Relaxed point defects in ZnIn4P4S (R3m)

Each is one defect in a periodic cell, named by the atoms that it adds and removes. Nearby atoms may have rearranged, and its site needn't be the most stable one. Unless it was free, the lattice is the bulk crystal's, which may come from another functional.

One interstitial Zn atom (In28P28S7Zn8, charge +2), relaxed in r2SCAN:
71
Lattice="-8.2565 -7.1504 0 2.0641 -10.7255 0 0 -2.3835 16.7346" pbc="T T T"
Zn -3.579 -7.456 0.086
Zn -6.085 -6.026 1.436
P -6.119 -17.835 2.278
P -4.125 -14.371 2.267
P -6.166 -10.784 2.278
P -2.039 -10.743 2.281
P -4.13 -7.134 2.323
P -0.024 -7.142 2.283
P -1.998 -3.541 2.278
In -4.085 -11.919 3.195
In 0.019 -11.921 3.204
In -1.98 -8.415 3.236
In 0.023 -4.782 3.195
In -6.26 -15.446 3.259
In -6.176 -8.484 3.259
In -4 -4.688 3.251
P -4.122 -11.929 5.738
P 0.024 -11.899 5.744
P 0.004 -4.762 5.741
P -6.194 -15.483 5.781
P -6.19 -8.342 5.776
P -2.072 -8.337 5.761
P -4.12 -4.756 5.769
In -4.12 -16.682 6.614
In -6.19 -13.098 6.625
In -2.041 -13.096 6.613
In -4.122 -9.555 6.621
In 0.001 -9.531 6.631
In -2.046 -5.955 6.62
In 0.005 -2.396 6.631
P -4.121 -16.677 9.169
P -6.188 -13.096 9.178
P -2.057 -13.103 9.164
P -4.127 -9.534 9.175
P -0.002 -9.521 9.178
P -2.063 -5.951 9.173
P 0.007 -2.379 9.185
In -6.188 -17.869 10.012
In -4.118 -14.298 10.014
In -6.183 -10.726 10.04
In -2.056 -10.729 10.015
In -4.119 -7.154 10.021
In 0.008 -7.141 10.023
In -2.056 -3.574 10.024
P -6.195 -17.862 12.581
P -4.125 -14.295 12.589
P -0.003 -14.293 12.596
P -6.188 -10.726 12.621
P -2.055 -10.721 12.583
P -4.117 -7.146 12.604
P 0.001 -7.134 12.592
In -6.189 -15.486 13.4
In -2.061 -15.489 13.417
In -4.103 -11.919 13.402
In 0.011 -11.917 13.41
In -2.046 -8.354 13.398
In -6.184 -8.339 13.377
In -0.005 -4.763 13.425
S -6.257 -15.38 15.934
S -4.102 -11.963 15.949
S -0.116 -11.889 15.943
S -1.997 -8.333 15.946
S -6.567 -8.115 15.903
S -2.098 -15.493 15.952
S -0.051 -4.717 15.955
Zn -4.252 -16.487 16.653
Zn -2.078 -13.162 16.691
Zn 1.829 -13.088 16.662
Zn -6.263 -13.041 16.705
Zn 0.041 -9.513 16.696
Zn -2.091 -5.917 16.7

One interstitial Zn atom (In28P28S7Zn8), relaxed in r2SCAN:
71
Lattice="-8.2565 -7.1504 0 2.0641 -10.7255 0 0 -2.3835 16.7346" pbc="T T T"
Zn -6.228 -10.497 0.002
Zn -3.46 -7.407 0.136
Zn -2.921 -4.167 0.197
Zn -4.992 -5.372 0.351
P -6.169 -17.904 2.316
P -4.085 -14.351 2.291
P -6.148 -10.757 2.307
P -2.044 -10.742 2.312
P 0.058 -7.202 2.315
P -2.034 -3.606 2.272
P -4.071 -7.206 2.384
In 0.024 -11.952 3.141
In 0.032 -4.808 3.122
In -6.147 -15.54 3.199
In -4.082 -11.947 3.184
In -6.179 -8.401 3.181
In -1.978 -8.402 3.242
In -4.024 -4.783 3.268
P -4.106 -11.925 5.75
P 0.017 -11.931 5.719
P -6.178 -8.35 5.748
P 0.013 -4.778 5.712
P -6.153 -15.503 5.762
P -2.029 -8.35 5.788
P -4.116 -4.786 5.805
In -4.107 -16.716 6.643
In -6.178 -13.114 6.594
In -2.032 -13.115 6.61
In 0.042 -9.558 6.6
In -4.108 -9.541 6.604
In -2.026 -5.968 6.631
In 0.015 -2.405 6.59
P -4.116 -16.686 9.206
P -6.186 -13.084 9.161
P -2.051 -13.114 9.17
P -4.12 -9.52 9.176
P 0.001 -9.51 9.157
P -2.06 -5.951 9.197
P 0.001 -2.381 9.162
In -6.206 -17.869 10.006
In -4.126 -14.292 10.02
In -6.18 -10.709 10.037
In -2.049 -10.732 10
In 0.021 -7.133 10.034
In -4.111 -7.155 10.086
In -2.046 -3.575 10.054
P -6.229 -17.837 12.555
P -4.135 -14.27 12.589
P 0.014 -14.291 12.62
P -6.189 -10.681 12.606
P -2.049 -10.726 12.561
P 0.007 -7.098 12.596
P -4.122 -7.142 12.678
In -6.197 -15.471 13.428
In -2.069 -15.454 13.448
In -4.116 -11.882 13.416
In -2.013 -8.364 13.41
In -6.239 -8.301 13.44
In 0.006 -11.914 13.453
In 0.03 -4.732 13.504
S -4.829 -18.688 15.834
S -6.268 -15.27 15.946
S -1.741 -8.531 15.9
S -2.211 -15.345 15.951
S -0.087 -11.953 15.967
S -4.089 -11.875 15.95
S 0.092 -4.65 15.964
Zn -4.318 -16.234 16.73
Zn 1.91 -13.169 16.73
Zn -2.088 -13.064 16.722
Zn 0.184 -9.62 16.728

One interstitial Zn atom (In28P28S7Zn8, charge +1, atomic moments summing to 0.6 μB), relaxed in r2SCAN:
71
Lattice="-8.2565 -7.1504 0 2.0641 -10.7255 0 0 -2.3835 16.7346" pbc="T T T"
Zn -3.596 -7.454 0.108
Zn -6.075 -6.02 1.414
P -6.125 -17.835 2.284
P -4.111 -14.361 2.266
P -6.174 -10.769 2.288
P -2.056 -10.745 2.299
P -4.121 -7.133 2.342
P 0 -7.146 2.298
P -1.999 -3.537 2.289
In -6.23 -15.449 3.247
In -4.097 -11.94 3.188
In 0.02 -11.893 3.194
In -6.181 -8.461 3.242
In -1.989 -8.395 3.23
In 0.02 -4.778 3.184
In -4.007 -4.682 3.243
P -4.122 -11.923 5.746
P 0.011 -11.909 5.748
P 0.009 -4.764 5.738
P -6.194 -15.485 5.78
P -6.189 -8.345 5.773
P -2.061 -8.344 5.766
P -4.112 -4.756 5.774
In -4.115 -16.681 6.605
In -6.186 -13.101 6.624
In -2.046 -13.096 6.621
In -4.116 -9.552 6.621
In 0.001 -9.537 6.623
In -2.04 -5.96 6.616
In 0 -2.393 6.621
P -4.122 -16.675 9.165
P -6.193 -13.095 9.179
P -2.063 -13.103 9.175
P -4.131 -9.529 9.179
P -0.013 -9.52 9.171
P -2.06 -5.949 9.17
P 0.004 -2.375 9.177
In -6.199 -17.859 9.998
In -4.124 -14.298 10.02
In -6.188 -10.722 10.039
In -2.063 -10.726 10.019
In -4.119 -7.147 10.02
In 0.005 -7.144 10.024
In -2.056 -3.572 10.022
P -6.209 -17.862 12.553
P -4.127 -14.303 12.593
P -0.002 -14.297 12.594
P -6.19 -10.729 12.607
P -2.058 -10.728 12.586
P -4.116 -7.15 12.593
P -0.003 -7.143 12.592
In -6.193 -15.495 13.404
In -2.058 -15.497 13.423
In -4.111 -11.922 13.407
In 0.012 -11.92 13.416
In -2.052 -8.359 13.408
In -6.2 -8.332 13.361
In -0.002 -4.768 13.425
S -6.253 -15.385 15.934
S -0.108 -11.891 15.947
S -6.546 -8.13 15.86
S -2.092 -15.494 15.952
S -4.101 -11.964 15.952
S -2 -8.339 15.954
S -0.05 -4.716 15.952
Zn -4.247 -16.512 16.657
Zn -2.075 -13.162 16.714
Zn 1.859 -13.076 16.668
Zn -6.268 -13.04 16.718
Zn 0.047 -9.511 16.715
Zn -2.088 -5.915 16.715
